Relaxed point defects in Hg2Cd3SeS4 (Cm)

Each is one defect in a periodic cell, named by the atoms that it adds and removes. Nearby atoms may have rearranged, and its site needn't be the most stable one. Unless it was free, the lattice is the bulk crystal's, which may come from another functional.

One Cd vacancy (Cd17Hg12S24Se6), relaxed in r2SCAN+rVV10:
59
Lattice="1.8818 6.284 8.9118 -1.8818 6.284 -8.9118 -17.6264 0 -17.8114" pbc="T T T"
Hg -16.466 6.284 -21.014
Se -16.373 4.008 -19.9
Se -16.373 8.56 -19.9
S -13.215 6.284 -18.315
Hg -10.962 6.284 -17.221
S -16.965 6.284 -16.408
S -17.003 2.045 -16.283
S -17.003 10.523 -16.283
Cd -14.48 6.284 -16.074
Cd -14.485 2.078 -15.966
Cd -14.485 10.49 -15.966
S -13.747 4.2 -14.781
S -13.747 8.368 -14.781
Cd -11.254 4.142 -14.172
Cd -11.254 8.426 -14.172
S -10.643 2.043 -12.875
S -10.7 6.284 -12.924
S -10.643 10.525 -12.875
Hg -15.217 4.205 -12.711
Hg -15.217 8.363 -12.711
Hg -8.129 6.284 -12.565
Se -7.492 4.114 -11.191
Se -14.516 6.284 -11.162
Se -7.492 8.454 -11.191
Cd -11.923 6.284 -10.701
Cd -11.863 2.181 -10.646
Cd -11.863 10.387 -10.646
S -4.379 6.284 -9.418
S -11.363 4.243 -9.283
S -11.363 8.324 -9.283
Hg -8.832 4.269 -8.959
Hg -8.832 8.299 -8.959
Hg -1.889 6.284 -8.829
S -8.186 2.157 -7.532
S -8.212 6.284 -7.51
S -8.186 10.411 -7.532
Cd -5.628 2.001 -7.357
Cd -5.628 10.566 -7.357
Cd -5.672 6.284 -7.246
S -5.129 4.126 -6.048
S -5.129 8.442 -6.048
S -12.006 6.284 -5.693
Cd -2.723 4.225 -5.295
Cd -9.491 6.284 -5.324
Cd -2.723 8.343 -5.295
S -1.984 2.118 -4.061
S -1.984 10.45 -4.061
Hg -6.212 4.371 -3.742
S -2.742 6.284 -3.743
Hg -6.212 8.197 -3.742
Se -4.694 6.284 -2.625
Cd -2.986 2.185 -1.698
Cd -2.986 10.383 -1.698
S -2.525 4.37 -0.604
S -2.525 8.198 -0.604
Hg -0.256 4.119 0.294
Hg -0.256 8.449 0.294
S -3.164 6.284 3.009
Cd -0.684 6.284 3.566
